Relaxed crystal structures

HgZnTeS (R3m), relaxed in r2SCAN:
{"group": "R3m", "cell": {"a": 4.201, "c": 21.266}, "sites": [["Hg", "3a", 0, 0, 0], ["Zn", "3a", 0, 0, 0.4801], ["Te", "3a", 0, 0, 0.6041], ["S", "3a", 0, 0, 0.1186]]}

CdZnTeS (R3m), relaxed in r2SCAN:
{"group": "R3m", "cell": {"a": 4.197, "c": 21.171}, "sites": [["Cd", "3a", 0, 0, 0], ["Zn", "3a", 0, 0, 0.4815], ["Te", "3a", 0, 0, 0.6056], ["S", "3a", 0, 0, 0.119]]}

CdZnTeS (R3m), relaxed in r2SCAN:
{"group": "R3m", "cell": {"a": 4.246, "c": 20.657}, "sites": [["Cd", "3a", 0, 0, 0], ["Zn", "3a", 0, 0, 0.5155], ["S", "3a", 0, 0, 0.6281], ["Te", "3a", 0, 0, 0.1368]]}

HgZnTeS (R3m), relaxed in r2SCAN:
{"group": "R3m", "cell": {"a": 4.264, "c": 20.678}, "sites": [["Hg", "3a", 0, 0, 0], ["Zn", "3a", 0, 0, 0.5131], ["S", "3a", 0, 0, 0.6249], ["Te", "3a", 0, 0, 0.1354]]}
